Relaxed structures from a DFT study of C on Ge's site at the 90° Shockley partial in Ge (Fd-3m)

They can include metastable forms and reference structures, such as a clean host or a free molecule. Learned potentials proposed many of the starting structures, and made any amorphous part.

The defect in the dipole's cell (CGe575), relaxed in r2SCAN:
576
Lattice="19.6782 -19.7375 0.0104 21.9969 19.7375 -0.0297 0 0 16.0607" pbc="T T T"
Ge 20.505 -16.854 0.014
Ge 22.786 -16.015 0.013
Ge 15.735 -13.566 0.011
Ge 22.696 -13.557 0.009
Ge 18.054 -12.736 0.013
Ge 24.975 -12.689 0.007
Ge 11.008 -10.301 0.015
Ge 18.024 -10.268 0.009
Ge 24.949 -10.247 0.004
Ge 20.348 -9.448 0.006
Ge 20.38 -6.985 0.008
Ge 15.733 -6.156 0.003
Ge 22.706 -6.162 0.003
Ge 29.581 -6.186 0.018
Ge 8.612 -6.144 0.009
Ge 8.527 -3.667 -0.001
Ge 15.839 -3.685 0.005
Ge 3.822 -2.877 0.02
Ge 18.214 -2.877 0.004
Ge 18.525 -0.424 0.011
Ge 1.125 0.416 0.03
Ge 20.861 0.417 -0.01
Ge 35.523 2.814 -0.001
Ge 7.673 2.924 -0.006
Ge 21.153 2.87 0.002
Ge 14.357 3.028 0.015
Ge 30.626 3.562 0.027
Ge 23.502 3.697 0
Ge 37.825 3.705 -0.007
Ge 16.662 3.767 0.003
Ge 30.652 6.072 0.009
Ge 16.72 6.204 0.005
Ge 23.61 6.159 -0.001
Ge 32.998 6.928 -0.012
Ge 19.026 7.006 -0.001
Ge 25.954 6.965 0.002
Ge 25.983 9.436 -0.002
Ge 19.045 9.454 0.001
Ge 14.453 10.258 0.02
Ge 21.349 10.28 -0.007
Ge 28.316 10.256 0.009
Ge 21.311 12.738 -0.011
Ge 28.289 12.736 -0.005
Ge 16.713 13.51 -0.02
Ge 23.617 13.561 -0.012
Ge 23.515 16.023 -0.015
Ge 31.913 -3.001 0.148
Ge 3.492 -0.412 0.08
Ge 7.95 0.454 0.071
Ge 14.431 12.686 0.059
Ge 13.927 0.649 0.275
Ge 32.479 -0.66 0.674
Ge 11.606 0.655 1.304
Ge 34.787 -0.636 1.719
Ge 11.042 3.009 1.839
Ge 12.199 -6.082 1.944
Ge 12.238 -3.575 1.877
Ge 24.35 0.397 1.935
Ge 8.714 7.072 1.937
Ge 17.045 -16.856 2.019
Ge 19.339 -16.015 2.023
Ge 19.235 -13.557 2.017
Ge 26.124 -13.524 1.999
Ge 14.506 -12.796 2.018
Ge 21.537 -12.731 2.015
Ge 14.504 -10.298 2.01
Ge 21.504 -10.273 2.012
Ge 28.375 -10.244 1.982
Ge 16.843 -9.461 2.019
Ge 30.686 -9.486 2.001
Ge 9.839 -9.441 2.025
Ge 23.807 -9.438 2.013
Ge 30.679 -7.071 2.012
Ge 16.88 -6.98 2.022
Ge 23.839 -6.987 2.011
Ge 9.844 -6.928 2.012
Ge 19.227 -6.169 2.017
Ge 26.149 -6.171 2.001
Ge 5.026 -3.689 2.035
Ge 19.354 -3.702 2.013
Ge 26.248 -3.719 2.002
Ge 35.209 -3.024 2.005
Ge 21.715 -2.879 1.995
Ge 28.558 -2.924 1.997
Ge 7.35 -2.826 2.044
Ge 14.686 -2.81 1.991
Ge 28.811 -0.466 1.957
Ge 21.978 -0.423 1.988
Ge 17.497 0.426 2.041
Ge 39.361 0.416 1.982
Ge 24.664 2.849 1.991
Ge 4.264 2.888 2.014
Ge 17.72 2.883 2.016
Ge 34.173 3.526 1.997
Ge 27.064 3.616 1.98
Ge 20.043 3.704 2.013
Ge 6.508 3.771 1.98
Ge 13.267 3.917 1.99
Ge 34.161 6.049 1.991
Ge 27.135 6.105 1.991
Ge 20.145 6.162 2.008
Ge 13.29 6.326 1.999
Ge 29.495 6.908 2.034
Ge 15.606 7.038 2.012
Ge 22.467 6.99 2.006
Ge 29.509 9.417 2.012
Ge 15.606 9.464 2.023
Ge 22.498 9.453 2.005
Ge 17.898 10.283 2.005
Ge 24.822 10.271 2.005
Ge 17.859 12.728 2.003
Ge 24.793 12.741 2.001
Ge 20.146 13.555 1.997
Ge 27.113 13.578 2.003
Ge 20.024 16.005 1.978
Ge 22.309 16.844 1.984
Ge 22.01 19.309 1.999
Ge 32.968 -6.285 2.104
Ge 15.18 -0.375 2.088
Ge 4.667 0.435 2.087
Ge 31.714 2.752 2.109
Ge 32.947 -3.865 2.159
Ge 7.082 -0.353 2.196
Ge 31.103 0.343 2.409
Ge 11.741 -0.351 3.608
Ge 35.755 0.349 3.822
Ge 11.13 -2.761 3.91
Ge 38.169 -0.44 3.933
Ge 27.673 0.363 3.943
Ge 9.886 3.859 3.861
Ge 9.871 6.283 3.921
Ge 20.511 -16.852 4.03
Ge 22.79 -16.009 4.031
Ge 15.728 -13.585 4.02
Ge 22.69 -13.559 4.023
Ge 18.049 -12.75 4.023
Ge 24.977 -12.727 4.017
Ge 11.009 -10.306 4.027
Ge 18.023 -10.282 4.021
Ge 24.939 -10.283 4.016
Ge 20.346 -9.459 4.02
Ge 27.231 -9.465 3.999
Ge 13.337 -9.428 4.009
Ge 20.382 -6.997 4.019
Ge 27.234 -7.038 4.011
Ge 13.354 -6.922 3.986
Ge 29.542 -6.304 4.015
Ge 22.703 -6.167 4.018
Ge 8.681 -6.058 4.03
Ge 15.719 -6.128 4.027
Ge 29.567 -3.902 4.028
Ge 36.325 -3.774 4.042
Ge 22.817 -3.71 4.014
Ge 15.807 -3.645 4.035
Ge 8.667 -3.534 4.023
Ge 3.784 -2.889 4.03
Ge 18.213 -2.864 4.03
Ge 25.139 -2.886 4.01
Ge 3.471 -0.423 4.035
Ge 25.357 -0.432 3.987
Ge 1.144 0.422 4.009
Ge 20.886 0.41 4.035
Ge 28.171 2.795 4.037
Ge 35.487 2.821 3.978
Ge 14.287 2.929 3.982
Ge 21.172 2.866 4.015
Ge 7.621 3.019 4.014
Ge 16.605 3.715 4.018
Ge 23.523 3.688 4.004
Ge 37.809 3.683 3.988
Ge 16.694 6.168 4.02
Ge 23.625 6.156 4.007
Ge 33 6.92 4.01
Ge 19.005 6.986 4.012
Ge 25.976 6.954 4.004
Ge 12.157 7.08 4.014
Ge 19.03 9.439 4.011
Ge 26.005 9.442 4.005
Ge 12.149 9.496 4.021
Ge 14.464 10.244 4.041
Ge 21.335 10.27 4.011
Ge 28.341 10.286 4.012
Ge 21.3 12.728 4.007
Ge 28.336 12.786 4.004
Ge 16.715 13.522 4.024
Ge 23.603 13.551 4.004
Ge 23.482 16.009 3.998
Ge 18.89 16.846 3.997
Ge 18.512 -0.409 4.087
Ge 14.033 0.462 4.064
Ge 30.613 3.565 4.145
Ge 30.647 6.072 4.079
Ge 14.448 12.664 4.076
Ge 31.795 -3.01 4.178
Ge 8.049 0.63 4.3
Ge 31.238 -0.659 4.716
Ge 10.359 0.645 5.343
Ge 28.925 -0.661 5.761
Ge 34.891 -0.455 5.948
Ge 39.346 0.408 5.94
Ge 10.92 2.989 5.871
Ge 17.017 -16.865 6.032
Ge 19.319 -16.029 6.036
Ge 19.224 -13.568 6.035
Ge 26.122 -13.508 6.039
Ge 14.555 -12.742 6.028
Ge 21.529 -12.742 6.033
Ge 14.529 -10.262 6.014
Ge 21.494 -10.284 6.031
Ge 28.383 -10.254 6.003
Ge 23.797 -9.457 6.023
Ge 30.681 -9.455 6.039
Ge 9.838 -9.447 6.036
Ge 16.863 -9.445 6.027
Ge 16.896 -6.974 6.023
Ge 23.82 -7.01 6.027
Ge 30.678 -7.038 6.043
Ge 9.844 -6.94 6.033
Ge 19.24 -6.166 6.026
Ge 26.126 -6.207 6.022
Ge 12.193 -6.09 6.009
Ge 26.193 -3.772 6.027
Ge 5.008 -3.711 6.025
Ge 19.368 -3.705 6.033
Ge 12.224 -3.585 5.983
Ge 21.727 -2.878 6.039
Ge 35.158 -2.923 6.029
Ge 7.312 -2.822 6.018
Ge 21.999 -0.424 6.039
Ge 24.336 0.411 6.023
Ge 4.27 2.901 6.028
Ge 17.706 2.875 6.027
Ge 24.643 2.863 6.027
Ge 27.024 3.647 6.038
Ge 20.039 3.697 6.017
Ge 34.316 3.661 6.025
Ge 6.519 3.795 6.043
Ge 13.226 3.762 6.004
Ge 27.119 6.127 6.03
Ge 34.232 6.138 6.014
Ge 13.257 6.213 6.018
Ge 20.142 6.159 6.018
Ge 15.571 6.993 6.03
Ge 22.468 6.979 6.014
Ge 8.73 7.051 5.957
Ge 15.588 9.431 6.047
Ge 22.497 9.443 6.014
Ge 29.498 9.443 6.029
Ge 17.889 10.25 6.023
Ge 24.821 10.258 6.011
Ge 17.863 12.693 6.019
Ge 24.787 12.728 6.008
Ge 20.142 13.555 6.015
Ge 27.105 13.558 6.01
Ge 20.032 16.013 6.019
Ge 22.319 16.849 6.013
Ge 22.033 19.318 5.981
Ge 32.977 -6.27 6.086
Ge 32.944 -3.85 6.137
Ge 28.493 -3.033 6.054
Ge 14.64 -2.809 6.064
Ge 6.802 -0.382 6.129
Ge 4.498 0.433 6.067
Ge 17.325 0.431 6.094
Ge 31.993 2.794 6.136
Ge 29.468 6.951 6.054
Ge 14.896 -0.339 6.2
Ge 32.614 0.382 6.428
Ge 10.228 -0.386 7.621
Ge 10.852 -2.8 7.915
Ge 27.98 0.27 7.899
Ge 36.039 0.378 7.922
Ge 9.889 3.851 7.913
Ge 20.505 -16.854 8.045
Ge 22.786 -16.015 8.044
Ge 15.737 -13.564 8.042
Ge 22.696 -13.557 8.04
Ge 18.056 -12.734 8.044
Ge 24.975 -12.689 8.038
Ge 11.008 -10.3 8.046
Ge 18.025 -10.266 8.041
Ge 24.949 -10.247 8.034
Ge 13.345 -9.455 8.024
Ge 20.349 -9.447 8.04
Ge 27.249 -9.426 8.01
Ge 13.378 -6.965 8
Ge 20.381 -6.984 8.04
Ge 27.274 -6.987 8.032
Ge 15.733 -6.156 8.032
Ge 22.708 -6.161 8.037
Ge 29.584 -6.19 8.048
Ge 8.611 -6.145 8.039
Ge 36.271 -3.792 8.038
Ge 8.526 -3.667 8.027
Ge 15.838 -3.685 8.031
Ge 18.214 -2.877 8.031
Ge 18.525 -0.424 8.039
Ge 25.541 -0.443 7.971
Ge 38.34 -0.437 7.985
Ge 20.86 0.417 8.019
Ge 28.226 2.76 8.014
Ge 35.526 2.817 8.034
Ge 7.673 2.924 8.026
Ge 21.153 2.87 8.031
Ge 14.356 3.028 8.047
Ge 23.502 3.697 8.03
Ge 37.828 3.707 8.026
Ge 16.661 3.767 8.033
Ge 30.653 6.076 8.045
Ge 16.72 6.203 8.037
Ge 23.61 6.159 8.028
Ge 9.864 6.275 7.969
Ge 33 6.93 8.019
Ge 19.026 7.006 8.028
Ge 25.953 6.965 8.03
Ge 12.152 7.076 8.024
Ge 25.983 9.437 8.026
Ge 12.138 9.508 8.046
Ge 19.045 9.454 8.031
Ge 21.349 10.28 8.022
Ge 28.316 10.256 8.038
Ge 21.311 12.738 8.021
Ge 28.289 12.736 8.025
Ge 16.713 13.512 8.018
Ge 23.617 13.561 8.018
Ge 23.515 16.023 8.017
Ge 18.857 16.831 8.028
Ge 22.856 -3.702 8.059
Ge 3.822 -2.877 8.05
Ge 25.211 -2.886 8.066
Ge 3.492 -0.412 8.112
Ge 1.125 0.416 8.06
Ge 7.949 0.454 8.102
Ge 30.627 3.568 8.074
Ge 14.453 10.257 8.055
Ge 14.431 12.685 8.084
Ge 29.612 -3.755 8.151
Ge 31.918 -2.993 8.179
Ge 13.926 0.649 8.304
Ge 32.484 -0.65 8.704
Ge 11.605 0.654 9.334
Ge 34.787 -0.627 9.75
Ge 12.235 -3.576 9.905
Ge 11.043 3.007 9.871
Ge 19.237 -13.555 10.049
Ge 26.127 -13.515 10.031
Ge 14.506 -12.795 10.048
Ge 21.54 -12.729 10.046
Ge 14.503 -10.298 10.04
Ge 21.507 -10.273 10.044
Ge 28.378 -10.232 10.017
Ge 16.842 -9.462 10.05
Ge 23.81 -9.436 10.045
Ge 23.833 -6.99 10.044
Ge 9.844 -6.928 10.042
Ge 19.222 -6.169 10.048
Ge 26.141 -6.175 10.043
Ge 12.198 -6.082 9.973
Ge 19.334 -3.702 10.049
Ge 21.684 -2.875 10.039
Ge 14.682 -2.812 10.017
Ge 21.97 -0.42 10.02
Ge 24.343 0.401 9.969
Ge 39.366 0.42 10.015
Ge 4.267 2.892 10.045
Ge 17.719 2.882 10.045
Ge 24.659 2.854 10.025
Ge 34.176 3.528 10.031
Ge 27.055 3.635 10.02
Ge 20.042 3.705 10.04
Ge 6.51 3.778 10.011
Ge 13.27 3.909 10.027
Ge 34.161 6.05 10.023
Ge 27.131 6.119 10.025
Ge 20.146 6.162 10.037
Ge 13.295 6.316 10.042
Ge 15.607 7.038 10.045
Ge 22.466 6.992 10.034
Ge 8.718 7.082 9.971
Ge 29.508 9.421 10.044
Ge 22.498 9.454 10.034
Ge 17.902 10.281 10.038
Ge 24.821 10.275 10.032
Ge 17.86 12.725 10.037
Ge 24.794 12.743 10.03
Ge 20.148 13.555 10.03
Ge 27.114 13.578 10.032
Ge 20.039 16.006 10.022
Ge 22.32 16.847 10.022
Ge 22.015 19.312 10.033
Ge 17.048 -16.853 10.052
Ge 19.342 -16.012 10.054
Ge 9.839 -9.44 10.055
Ge 30.665 -9.416 10.071
Ge 16.876 -6.981 10.052
Ge 30.648 -6.972 10.096
Ge 32.966 -6.282 10.123
Ge 5.03 -3.689 10.064
Ge 26.313 -3.737 10.098
Ge 35.146 -3.02 10.077
Ge 7.353 -2.825 10.073
Ge 28.849 -0.555 10.056
Ge 15.179 -0.379 10.115
Ge 4.668 0.438 10.118
Ge 17.494 0.425 10.069
Ge 31.72 2.748 10.148
Ge 29.492 6.914 10.067
Ge 15.609 9.465 10.057
Ge 32.86 -3.87 10.226
Ge 7.083 -0.353 10.227
Ge 28.693 -3.065 10.358
Ge 31.118 0.334 10.454
Ge 11.742 -0.353 11.638
Ge 11.131 -2.763 11.94
Ge 35.755 0.355 11.852
Ge 9.887 3.86 11.892
Ge 24.996 -12.693 12.048
Ge 24.973 -10.237 12.047
Ge 13.335 -9.43 12.039
Ge 27.277 -9.395 12.03
Ge 20.376 -6.998 12.049
Ge 13.352 -6.923 12.016
Ge 27.299 -6.944 12.043
Ge 22.694 -6.168 12.048
Ge 22.798 -3.711 12.044
Ge 25.119 -2.895 12.04
Ge 25.351 -0.437 12.013
Ge 38.169 -0.436 11.963
Ge 1.15 0.43 12.04
Ge 27.663 0.373 11.962
Ge 35.491 2.824 12.01
Ge 14.292 2.917 12.012
Ge 21.166 2.871 12.044
Ge 7.622 3.021 12.044
Ge 16.606 3.714 12.048
Ge 23.515 3.695 12.033
Ge 37.812 3.685 12.019
Ge 23.623 6.163 12.036
Ge 9.872 6.284 11.952
Ge 32.998 6.919 12.041
Ge 19.008 6.984 12.043
Ge 25.969 6.971 12.032
Ge 12.155 7.088 12.044
Ge 19.035 9.435 12.041
Ge 26.002 9.453 12.034
Ge 21.339 10.269 12.042
Ge 28.341 10.29 12.043
Ge 21.302 12.727 12.038
Ge 28.337 12.789 12.035
Ge 23.606 13.551 12.035
Ge 23.495 16.01 12.029
Ge 18.884 16.849 12.026
Ge 20.52 -16.841 12.061
Ge 22.8 -15.995 12.062
Ge 15.728 -13.584 12.051
Ge 22.706 -13.539 12.054
Ge 18.048 -12.749 12.054
Ge 11.007 -10.307 12.058
Ge 18.022 -10.282 12.052
Ge 20.344 -9.46 12.05
Ge 8.682 -6.057 12.061
Ge 15.715 -6.129 12.057
Ge 29.548 -5.927 12.056
C 29.57 -3.877 12.077
Ge 36.317 -3.775 12.072
Ge 15.793 -3.646 12.065
Ge 8.669 -3.533 12.053
Ge 3.793 -2.887 12.061
Ge 18.191 -2.863 12.06
Ge 3.475 -0.421 12.067
Ge 18.504 -0.409 12.117
Ge 20.877 0.416 12.064
Ge 14.035 0.453 12.094
Ge 28.164 2.803 12.064
Ge 30.645 6.072 12.109
Ge 16.697 6.167 12.05
Ge 12.146 9.51 12.052
Ge 14.463 10.252 12.071
Ge 14.439 12.672 12.104
Ge 16.711 13.521 12.054
Ge 31.477 -3.143 12.197
Ge 30.607 3.565 12.174
Ge 8.049 0.632 12.33
Ge 31.202 -0.715 12.733
Ge 10.36 0.645 13.372
Ge 28.908 -0.703 13.737
Ge 28.617 -3.141 13.762
Ge 10.921 2.987 13.9
Ge 14.525 -10.267 14.044
Ge 28.387 -10.243 14.029
Ge 30.662 -9.391 14.033
Ge 30.653 -6.948 14.031
Ge 26.116 -6.214 14.042
Ge 12.192 -6.09 14.04
Ge 26.26 -3.792 13.994
Ge 12.223 -3.586 14.016
Ge 35.092 -2.926 14.014
Ge 7.315 -2.822 14.05
Ge 34.882 -0.457 13.97
Ge 24.323 0.417 14.042
Ge 39.346 0.41 13.969
Ge 20.038 3.697 14.05
Ge 27.01 3.673 14.049
Ge 13.23 3.754 14.028
Ge 34.225 6.129 14.044
Ge 13.262 6.202 14.035
Ge 22.468 6.981 14.046
Ge 8.734 7.06 13.984
Ge 22.498 9.444 14.046
Ge 17.893 10.248 14.05
Ge 24.821 10.261 14.044
Ge 17.864 12.69 14.045
Ge 24.788 12.729 14.04
Ge 20.143 13.556 14.042
Ge 27.106 13.559 14.041
Ge 20.043 16.014 14.037
Ge 22.328 16.852 14.037
Ge 22.035 19.321 14.009
Ge 17.019 -16.864 14.061
Ge 19.322 -16.027 14.066
Ge 19.225 -13.567 14.064
Ge 26.126 -13.5 14.068
Ge 14.549 -12.748 14.058
Ge 21.53 -12.74 14.063
Ge 21.495 -10.285 14.059
Ge 23.799 -9.456 14.052
Ge 9.837 -9.446 14.067
Ge 16.859 -9.448 14.057
Ge 16.891 -6.977 14.054
Ge 23.812 -7.013 14.055
Ge 9.844 -6.939 14.064
Ge 32.975 -6.268 14.125
Ge 19.234 -6.167 14.056
Ge 32.855 -3.854 14.121
Ge 5.012 -3.711 14.058
Ge 19.348 -3.705 14.057
Ge 21.697 -2.875 14.055
Ge 14.637 -2.811 14.099
Ge 21.988 -0.422 14.064
Ge 4.5 0.436 14.098
Ge 17.324 0.43 14.127
Ge 4.273 2.905 14.058
Ge 17.706 2.875 14.059
Ge 24.636 2.87 14.051
Ge 34.306 3.649 14.053
Ge 6.522 3.801 14.072
Ge 27.113 6.145 14.052
Ge 20.143 6.159 14.05
Ge 15.573 6.994 14.058
Ge 29.466 6.955 14.082
Ge 15.591 9.433 14.074
Ge 29.498 9.446 14.059
Ge 6.803 -0.382 14.159
Ge 14.896 -0.341 14.233
Ge 31.985 2.764 14.152
Ge 32.593 0.337 14.441
Ge 10.229 -0.386 15.651
Ge 10.852 -2.8 15.948
Ge 27.953 0.289 15.863
Ge 36.029 0.374 15.947
Ge 9.889 3.851 15.94
Ge 27.25 -9.427 16.039
Ge 13.378 -6.966 16.032
Ge 36.266 -3.796 16.011
Ge 22.856 -3.703 16.042
Ge 29.608 -3.749 15.99
Ge 25.211 -2.889 16.018
Ge 25.527 -0.442 15.983
Ge 38.333 -0.437 16.01
Ge 28.219 2.772 15.998
Ge 9.864 6.274 15.993
Ge 12.153 7.074 16.025
Ge 12.14 9.505 16.022
Ge 18.852 16.831 16.027
Ge 13.345 -9.456 16.055
Ge 27.273 -6.988 16.051
